Relaxed point defects in Ti3B4 (Immm)

Each is one defect in a periodic cell, named by the atoms that it adds and removes. Nearby atoms may have rearranged, and its site needn't be the most stable one. Unless it was free, the lattice is the bulk crystal's, which may come from another functional.

Be in place of one B atom (B59BeTi45), relaxed in r2SCAN:
105
Lattice="0 9.7685 0 7.583 -4.8842 6.8604 7.583 4.8842 -6.8604" pbc="T T T"
B 7.583 6.51 -5.054
B 7.583 9.768 -5.051
B 7.583 13.026 -5.054
Ti 6.062 4.884 -4.326
Ti 9.104 4.884 -4.326
Ti 6.066 8.141 -4.32
Ti 9.1 8.141 -4.32
Ti 6.066 11.396 -4.32
Ti 9.1 11.396 -4.32
Ti 7.583 3.243 -2.562
Ti 7.583 6.525 -2.562
Ti 4.539 3.255 -2.545
Ti 10.627 3.255 -2.545
Ti 4.539 6.513 -2.545
Ti 10.627 6.513 -2.545
Ti 4.55 9.768 -2.541
Ti 7.583 9.768 -2.538
Ti 10.616 9.768 -2.541
B 6.003 4.884 -1.866
B 9.163 4.884 -1.866
B 3.03 1.627 -1.807
B 6.063 1.627 -1.809
B 9.103 1.627 -1.809
B 12.136 1.627 -1.807
B 3.019 4.884 -1.806
B 12.147 4.884 -1.806
B 3.03 8.142 -1.807
B 6.063 8.141 -1.809
B 9.103 8.141 -1.809
B 12.136 8.142 -1.807
B 1.516 1.628 -0.881
B 4.548 1.628 -0.884
B 7.583 1.645 -0.883
B 10.618 1.628 -0.884
B 13.65 1.628 -0.881
B 1.512 4.884 -0.882
B 4.538 4.884 -0.889
Be 7.583 4.884 -0.888
B 10.628 4.884 -0.889
B 13.654 4.884 -0.882
B 1.516 8.14 -0.881
B 4.548 8.14 -0.884
B 7.583 8.123 -0.883
B 10.618 8.14 -0.884
B 13.65 8.14 -0.881
Ti 0 0 -0.001
Ti 3.034 0 0
Ti 6.068 0 -0.001
Ti 9.098 0 -0.001
Ti 12.132 0 0
Ti 6.051 3.249 0.008
Ti 9.115 3.249 0.008
Ti 0 3.257 0.001
Ti 3.031 3.257 0
Ti 12.135 3.257 0
Ti 0 6.512 0.001
Ti 3.031 6.511 0
Ti 6.051 6.519 0.008
Ti 9.115 6.519 0.008
Ti 12.135 6.511 0
B 1.517 1.629 0.882
B 4.55 1.629 0.882
B 7.583 1.629 0.885
B 10.616 1.629 0.882
B 13.649 1.629 0.882
B 1.515 4.884 0.884
B 4.549 4.884 0.882
B 10.617 4.884 0.882
B 13.651 4.884 0.884
B 1.517 8.14 0.882
B 4.55 8.14 0.882
B 7.583 8.139 0.885
B 10.616 8.14 0.882
B 13.649 8.14 0.882
B 7.583 4.884 0.953
B 3.034 1.628 1.807
B 6.068 1.628 1.81
B 9.098 1.628 1.81
B 12.132 1.628 1.807
B 3.032 4.884 1.808
B 6.061 4.884 1.825
B 9.105 4.884 1.825
B 12.134 4.884 1.808
B 3.034 8.141 1.807
B 6.068 8.14 1.81
B 9.098 8.14 1.81
B 12.132 8.141 1.807
Ti 4.557 0 2.538
Ti 7.583 0 2.541
Ti 10.609 0 2.538
Ti 4.549 3.258 2.542
Ti 10.617 3.258 2.542
Ti 4.549 6.511 2.542
Ti 10.617 6.511 2.542
Ti 7.583 3.254 2.551
Ti 7.583 6.515 2.551
Ti 6.07 -1.628 4.321
Ti 9.096 -1.628 4.321
Ti 6.07 1.628 4.321
Ti 9.096 1.628 4.321
Ti 6.063 4.884 4.328
Ti 9.103 4.884 4.328
B 7.583 -3.257 5.056
B 7.583 0 5.054
B 7.583 3.257 5.056
